Relaxed structures: F-43m GaN(100) on F-43m NbRuSb(100)

4 cells of GaN(100) on 2 of NbRuSb(100), with [01-1] along [001]; the film is strained by −3.3% and −3.3% in the plane and +3.5% along its normal. The learned potential PET-MAD placed the film on the substrate, for up to three pairs of terminations. DFT then relaxed up to 6 Å on each side of the interface, with the rest of the substrate held and the rest of the film rigid, and the same atoms of each slab alone.

The interface (36 Ga, 36 N, 16 Nb, 16 Ru and 16 Sb atoms), relaxed in r2SCAN+rVV10:
120
Lattice="4.3486 4.3486 0 -4.3486 4.3486 0 0 0 60.48" pbc="T T F"
Ru 2.177 4.357 7.408
Sb -4.099 4.355 8.436
Sb -0.246 4.354 8.435
Nb 2.177 2.331 8.723
Nb 2.175 6.369 8.725
Ru 0.002 2.178 10.147
Ru 0.001 6.526 10.147
Nb -4.333 4.349 11.647
Nb -0.014 4.35 11.648
Sb 2.177 2.184 11.699
Sb 2.178 6.516 11.699
Ru -2.174 4.349 13.199
Ru 2.174 4.349 13.199
Sb 0 0 14.736
Nb -2.174 2.174 14.736
Nb 2.174 2.174 14.736
Sb 0 4.349 14.736
Ru 0 2.174 16.274
Ru 0 6.523 16.274
Nb 0 0 17.811
Sb -2.174 2.174 17.811
Sb 2.174 2.174 17.811
Nb 0 4.349 17.811
Ru -2.174 4.349 19.349
Ru 2.174 4.349 19.349
Sb 0 0 20.886
Nb -2.174 2.174 20.886
Nb 2.174 2.174 20.886
Sb 0 4.349 20.886
Ru 0 2.174 22.424
Ru 0 6.523 22.424
Nb 0 0 23.961
Sb -2.174 2.174 23.961
Sb 2.174 2.174 23.961
Nb 0 4.349 23.961
Ru -2.174 4.349 25.499
Ru 2.174 4.349 25.499
Nb -2.172 2.176 27.035
Nb 2.173 2.175 27.036
Sb -0.002 4.357 27.036
Sb 0.002 8.693 27.037
Ru -0.001 2.177 28.564
Ru 0.001 6.524 28.584
Sb 2.175 2.236 30.087
Sb 2.174 6.478 30.089
Nb 0.124 4.334 30.173
Nb 4.218 4.379 30.174
Ru -2.174 4.355 31.497
N -4.302 4.31 32.162
N -0.039 4.422 32.164
Ga 1.088 5.524 33.294
Ga -1.091 7.571 33.297
Ga -1.165 3.236 33.411
Ga -3.169 5.516 33.404
N 2.176 4.376 34.442
N 0.006 2.199 34.513
N 0.003 6.55 34.524
N -2.169 4.377 34.649
Ga -1.087 1.092 35.663
Ga -3.269 3.281 35.715
Ga 1.093 3.311 35.665
Ga -1.072 5.472 35.718
N -2.164 2.178 36.844
N 2.173 2.228 36.845
N -0.012 0.029 36.853
N 0.02 4.376 36.854
Ga 1.089 1.122 37.999
Ga -1.082 3.284 37.999
Ga 3.26 3.294 38.014
Ga 1.097 5.46 38.014
N 0.005 2.204 39.164
N -2.17 4.378 39.164
N 2.179 4.378 39.164
N 0.005 6.552 39.164
Ga -1.082 1.116 40.327
Ga -3.257 3.291 40.327
Ga 1.092 3.291 40.327
Ga -1.082 5.465 40.327
N 0.005 0.029 41.49
N -2.17 2.204 41.49
N 2.179 2.204 41.49
N 0.005 4.378 41.49
Ga 1.092 1.116 42.653
Ga -1.082 3.291 42.653
Ga 3.266 3.291 42.653
Ga 1.092 5.465 42.653
N 0.005 2.204 43.816
N -2.17 4.378 43.816
N 2.179 4.378 43.816
N 0.005 6.552 43.816
Ga -1.082 1.116 44.979
Ga -3.257 3.291 44.979
Ga 1.092 3.291 44.979
Ga -1.082 5.465 44.979
N 0.005 0.029 46.142
N -2.17 2.204 46.142
N 2.179 2.204 46.142
N 0.005 4.378 46.142
Ga 1.092 1.116 47.305
Ga -1.082 3.291 47.305
Ga 3.266 3.291 47.305
Ga 1.092 5.465 47.305
N 0.002 2.2 48.464
N -2.168 4.38 48.472
N 2.181 4.38 48.472
N 0.002 6.549 48.464
Ga -1.075 1.124 49.627
Ga -3.265 3.283 49.613
Ga 1.084 3.283 49.613
Ga -1.076 5.473 49.627
N 0.004 0.016 50.791
N -2.181 2.206 50.792
N 2.167 2.206 50.792
N 0.004 4.365 50.791
Ga -3.108 5.292 51.946
Ga 1.241 5.292 51.946
Ga -1.253 3.437 51.952
Ga 3.095 3.437 51.952
N -2.058 4.49 53.175
N 2.291 4.49 53.175

The strained slab of F-43m GaN(100) alone (36 Ga and 36 N atoms), relaxed in r2SCAN+rVV10:
72
Lattice="4.3486 4.3486 0 -4.3486 4.3486 0 0 0 34.56" pbc="T T F"
N -0.456 0.871 6.918
N 0.833 3.93 6.92
Ga -0.515 2.783 7.664
Ga 2.746 3.872 7.662
Ga -3.373 5.063 8.088
Ga 0.677 5.362 8.088
N -2.003 4.102 8.909
N -0.284 6.731 8.91
N 0.253 2.078 9.287
N 2.041 4.639 9.287
Ga -1.172 5.444 10.189
Ga 1.059 7.562 10.189
Ga -1.043 1.175 10.352
Ga 1.139 3.343 10.352
N -4.309 4.342 11.423
N -0.043 4.425 11.423
N -2.193 2.245 11.451
N -2.14 6.541 11.451
Ga 1.096 1.112 12.592
Ga -1.095 3.321 12.598
Ga 3.285 3.291 12.598
Ga 1.076 5.481 12.592
N 0.003 2.214 13.755
N -2.172 4.388 13.755
N 2.177 4.388 13.755
N 0.003 6.562 13.755
Ga -1.084 1.126 14.917
Ga -3.259 3.301 14.917
Ga 1.09 3.301 14.917
Ga -1.084 5.475 14.917
N 0.003 0.039 16.081
N -2.171 2.214 16.081
N 2.177 2.214 16.081
N 0.003 4.388 16.081
Ga 1.09 1.126 17.244
Ga -1.084 3.301 17.244
Ga 3.264 3.301 17.244
Ga 1.09 5.475 17.244
N 0.003 2.214 18.407
N -2.172 4.388 18.407
N 2.177 4.388 18.407
N 0.003 6.562 18.407
Ga -1.084 1.126 19.57
Ga -3.259 3.301 19.57
Ga 1.09 3.301 19.57
Ga -1.084 5.475 19.57
N 0.003 0.039 20.733
N -2.171 2.214 20.733
N 2.177 2.214 20.733
N 0.003 4.388 20.733
Ga 1.09 1.126 21.895
Ga -1.084 3.301 21.895
Ga 3.264 3.301 21.895
Ga 1.09 5.475 21.895
N 0 2.21 23.055
N -2.17 4.39 23.063
N 2.179 4.39 23.063
N 0 6.559 23.055
Ga -1.077 1.134 24.218
Ga -3.267 3.293 24.204
Ga 1.082 3.293 24.204
Ga -1.077 5.483 24.218
N 0.003 0.026 25.382
N -2.183 2.216 25.383
N 2.165 2.216 25.383
N 0.003 4.375 25.382
Ga -1.255 3.447 26.543
Ga 3.094 3.447 26.543
Ga -3.11 5.302 26.537
Ga 1.239 5.302 26.537
N -2.06 4.5 27.766
N 2.289 4.5 27.766

The interface (36 Ga, 36 N, 16 Nb, 16 Ru and 16 Sb atoms), relaxed in r2SCAN+rVV10:
120
Lattice="4.3486 4.3486 0 -4.3486 4.3486 0 0 0 60.48" pbc="T T F"
Ru 2.177 4.357 7.745
Sb -4.099 4.355 8.773
Sb -0.246 4.354 8.772
Nb 2.177 2.331 9.06
Nb 2.175 6.369 9.062
Ru 0.002 2.178 10.484
Ru 0.001 6.526 10.484
Sb 2.177 2.184 12.036
Nb -4.333 4.349 11.984
Nb -0.014 4.35 11.985
Sb 2.178 6.516 12.036
Ru -2.174 4.349 13.536
Ru 2.174 4.349 13.536
Sb 0 0 15.073
Nb -2.174 2.174 15.073
Nb 2.174 2.174 15.073
Sb 0 4.349 15.073
Ru 0 2.174 16.611
Ru 0 6.523 16.611
Nb 0 0 18.148
Sb -2.174 2.174 18.148
Sb 2.174 2.174 18.148
Nb 0 4.349 18.148
Ru -2.174 4.349 19.686
Ru 2.174 4.349 19.686
Sb 0 0 21.223
Nb -2.174 2.174 21.223
Nb 2.174 2.174 21.223
Sb 0 4.349 21.223
Ru 0 2.174 22.761
Ru 0 6.523 22.761
Nb 0 0 24.298
Sb -2.174 2.174 24.298
Sb 2.174 2.174 24.298
Nb 0 4.349 24.298
Ru -2.174 4.349 25.836
Ru 2.174 4.349 25.836
Sb -0.006 8.669 27.349
Sb -0.004 4.338 27.387
Nb -2.172 6.518 27.38
Nb 2.156 6.522 27.373
Ru 0.005 2.137 28.879
Ru -0.033 6.498 28.922
Nb 0.061 0.161 30.397
Sb -2.151 2.21 30.419
Sb 2.137 2.337 30.472
Nb 0.055 4.464 30.604
Ru -2.026 4.361 31.997
Ga -0.101 1.602 32.618
Ga 0.005 6.287 32.706
N -1.072 3.031 33.465
N 1.163 5.127 33.525
N -2.962 5.298 33.641
N -0.884 7.606 33.584
Ga 0.047 4.11 34.672
Ga 2.245 6.238 34.676
Ga -1.978 6.491 34.732
Ga -4.078 4.171 34.775
N 1.196 3.119 35.878
N -0.955 5.272 35.873
N 3.432 5.253 35.858
N 1.282 7.379 35.912
Ga 0.143 2.001 37.037
Ga -2.015 4.173 37.04
Ga 2.321 4.182 37.032
Ga 0.146 6.325 37.043
N -0.938 3.083 38.203
N -3.12 5.255 38.193
N 1.238 5.253 38.205
N -0.945 7.43 38.189
Ga 0.142 4.17 39.356
Ga -2.032 6.345 39.356
Ga 2.317 6.345 39.356
Ga 0.142 8.519 39.356
N 1.23 3.083 40.519
N -0.945 5.258 40.519
N 3.404 5.258 40.519
N 1.23 7.432 40.519
Ga 0.142 1.996 41.682
Ga -2.032 4.17 41.682
Ga 2.317 4.17 41.682
Ga 0.142 6.345 41.682
N -0.945 3.083 42.845
N -3.119 5.258 42.845
N 1.23 5.258 42.845
N -0.945 7.432 42.845
Ga 0.142 4.17 44.008
Ga -2.032 6.345 44.008
Ga 2.317 6.345 44.008
Ga 0.142 8.519 44.008
N 1.23 3.083 45.171
N -0.945 5.258 45.171
N 3.404 5.258 45.171
N 1.23 7.432 45.171
Ga 0.142 1.996 46.334
Ga -2.032 4.17 46.334
Ga 2.317 4.17 46.334
Ga 0.142 6.345 46.334
N -0.945 3.083 47.497
N -3.119 5.258 47.497
N 1.23 5.258 47.497
N -0.945 7.432 47.497
Ga 0.142 4.171 48.654
Ga -2.032 6.345 48.654
Ga 2.317 6.345 48.654
Ga 0.142 8.52 48.654
N 1.228 3.085 49.811
N -0.944 5.256 49.812
N 3.404 5.256 49.812
N 1.228 7.434 49.811
Ga 0.142 1.997 50.977
Ga -2.033 4.17 50.977
Ga 2.315 4.17 50.977
Ga 0.142 6.345 50.977
N -0.866 3.162 52.153
N -3.201 5.177 52.153
N 1.148 5.177 52.153
N -0.866 7.511 52.153
Ga -2.031 6.341 52.766
Ga 2.318 6.341 52.766

The strained slab of F-43m GaN(100) alone (36 Ga and 36 N atoms), relaxed in r2SCAN+rVV10:
72
Lattice="4.3486 4.3486 0 -4.3486 4.3486 0 0 0 33.6" pbc="T T F"
Ga -0.051 1.961 6.868
Ga -0.051 6.31 6.868
N -1.221 3.131 7.488
N 3.127 3.131 7.488
N -3.23 5.14 7.488
N 1.118 5.14 7.488
Ga -0.052 4.136 8.662
Ga -2.226 6.31 8.662
Ga 2.123 6.31 8.662
Ga -0.052 8.484 8.662
N 1.037 3.051 9.834
N -1.142 5.22 9.834
N 3.206 5.22 9.834
N 1.037 7.399 9.834
Ga -0.053 1.962 10.99
Ga -2.228 4.136 10.992
Ga 2.121 4.136 10.992
Ga -0.053 6.31 10.99
N -1.141 3.048 12.15
N -1.141 7.397 12.15
N -3.316 5.223 12.15
N 1.033 5.223 12.15
Ga -0.055 4.136 13.308
Ga -2.229 6.311 13.308
Ga 2.119 6.311 13.308
Ga -0.055 8.485 13.308
N 1.032 3.049 14.471
N -1.142 5.223 14.471
N 3.207 5.223 14.471
N 1.032 7.398 14.471
Ga -0.055 1.962 15.634
Ga -2.229 4.136 15.634
Ga 2.119 4.136 15.634
Ga -0.055 6.311 15.634
N -1.142 3.049 16.797
N -3.316 5.223 16.797
N 1.032 5.223 16.797
N -1.142 7.398 16.797
Ga -0.055 4.136 17.96
Ga -2.229 6.311 17.96
Ga 2.119 6.311 17.96
Ga -0.055 8.485 17.96
N 1.032 3.049 19.123
N -1.142 5.223 19.123
N 3.207 5.223 19.123
N 1.032 7.398 19.123
Ga -0.055 1.962 20.286
Ga -2.229 4.136 20.286
Ga 2.119 4.136 20.286
Ga -0.055 6.311 20.286
N -1.142 3.049 21.449
N -3.316 5.223 21.449
N 1.032 5.223 21.449
N -1.142 7.398 21.449
Ga -0.055 4.137 22.606
Ga -2.229 6.311 22.606
Ga 2.12 6.311 22.606
Ga -0.055 8.486 22.606
N 1.03 3.051 23.764
N -1.141 5.222 23.765
N 3.207 5.222 23.765
N 1.03 7.399 23.764
Ga -0.056 1.963 24.929
Ga -2.231 4.136 24.929
Ga 2.118 4.136 24.929
Ga -0.056 6.311 24.929
N -1.063 3.128 26.106
N -3.398 5.143 26.106
N 0.95 5.143 26.106
N -1.063 7.477 26.106
Ga -2.228 6.307 26.719
Ga 2.121 6.307 26.719
